Relaxed point defects in Pb3ZrTi2O9 (Pmm2)

Each is one defect in a periodic cell, named by the atoms that it adds and removes. Nearby atoms may have rearranged, and its site needn't be the most stable one. Unless it was free, the lattice is the bulk crystal's, which may come from another functional.

One O vacancy (O71Pb24Ti16Zr8), relaxed in r2SCAN:
119
Lattice="-7.932 0 -8.7339 -7.932 0 8.7339 23.7961 11.7906 0" pbc="T T T"
Pb -7.932 0 -8.674
Ti -5.749 1.915 -6.304
Ti -1.926 1.914 -6.316
Zr 1.958 5.912 -6.28
Zr 5.963 5.87 -6.255
Ti 9.915 9.873 -6.309
Ti 13.867 9.89 -6.299
O -9.895 0.029 -5.883
O -5.969 0.029 -5.883
O -3.897 1.919 -5.943
O -1.94 3.81 -5.876
O 1.94 3.81 -5.876
O 3.951 5.845 -5.899
O 5.896 7.99 -5.88
O 9.968 7.99 -5.88
O 11.903 9.914 -5.909
Pb -7.932 0.131 -4.414
Pb 7.932 7.94 -4.353
Pb -3.843 3.943 -4.286
Pb 0 3.861 -4.3
Pb 3.843 3.943 -4.286
Pb 11.863 7.942 -4.332
Pb 11.848 11.761 -4.303
O 5.815 5.956 -3.883
O 2.092 5.799 -3.83
O -5.835 1.908 -3.687
O 9.946 9.882 -3.674
O 13.853 9.872 -3.694
O -1.992 1.93 -3.645
Ti 13.886 9.877 -1.952
Ti 17.843 9.877 -1.952
Ti -9.941 1.908 -1.946
Ti -5.923 1.908 -1.946
Ti -1.983 1.911 -1.898
Ti 1.983 1.911 -1.898
Zr -1.99 5.897 -1.865
Zr 1.99 5.897 -1.865
Zr 5.949 5.888 -1.938
Zr 9.915 5.888 -1.938
Ti 5.955 9.871 -1.924
Ti 9.909 9.871 -1.924
O -7.932 1.917 -1.609
O 15.864 9.854 -1.559
O -3.963 1.91 -1.492
O 0 1.92 -1.504
O -5.931 3.813 -1.523
O -2.001 3.81 -1.477
O 2.001 3.81 -1.477
O 5.931 3.813 -1.523
O 0 5.908 -1.507
O 7.932 5.946 -1.532
O 2.009 7.98 -1.524
O 5.924 7.977 -1.515
O 9.94 7.977 -1.515
O 13.855 7.98 -1.524
O 7.932 9.864 -1.547
O 11.899 9.886 -1.519
O 9.914 11.785 -1.478
O 13.874 11.788 -1.497
O 17.854 11.788 -1.497
O 21.814 11.785 -1.478
O 3.98 5.879 -1.399
Pb -7.932 0.002 -0.013
Pb -7.932 3.825 -0.008
Pb -3.991 3.849 0.033
Pb 3.991 3.849 0.033
Pb 7.932 7.922 0.018
Pb 15.864 7.938 0.043
Pb 3.966 7.968 0.035
Pb 11.899 7.968 0.035
Pb 11.907 11.763 0.025
Pb 19.821 11.763 0.025
Pb 0 3.791 0.073
O -1.945 5.919 0.516
O 1.945 5.919 0.516
O 6.034 5.899 0.507
O 9.83 5.899 0.507
O -9.84 1.927 0.673
O -6.024 1.927 0.673
O -1.937 1.911 0.693
O 1.937 1.911 0.693
O 5.935 9.869 0.69
O 9.929 9.869 0.69
O 13.889 9.864 0.682
O 17.84 9.864 0.682
Ti -6.006 1.914 2.418
Ti -2.183 1.915 2.43
Ti 9.929 9.89 2.434
Ti 13.882 9.873 2.425
Zr 1.969 5.87 2.479
Zr 5.974 5.912 2.454
O -4.035 1.919 2.791
O -1.913 3.785 2.802
O 1.913 3.785 2.802
O 3.982 5.845 2.835
O 15.864 9.844 2.841
O 7.932 9.881 2.829
O 11.893 9.914 2.825
O -9.889 0 2.883
O -5.975 0 2.883
O -7.932 1.906 2.869
O 0 6.048 2.906
O 5.953 7.985 2.859
O 9.911 7.985 2.859
O 7.932 5.908 3.009
Pb 0 3.478 4.317
Pb 11.933 7.942 4.402
Pb 7.932 8.072 4.394
Pb 11.948 11.761 4.431
Pb 15.864 11.769 4.412
O 5.84 5.799 4.904
O 2.117 5.956 4.851
O -2.097 1.908 5.047
O 9.943 9.872 5.04
O -5.94 1.93 5.089
O 13.851 9.882 5.06
O -3.969 1.91 7.242
O 11.897 9.886 7.215
O 3.952 5.879 7.335
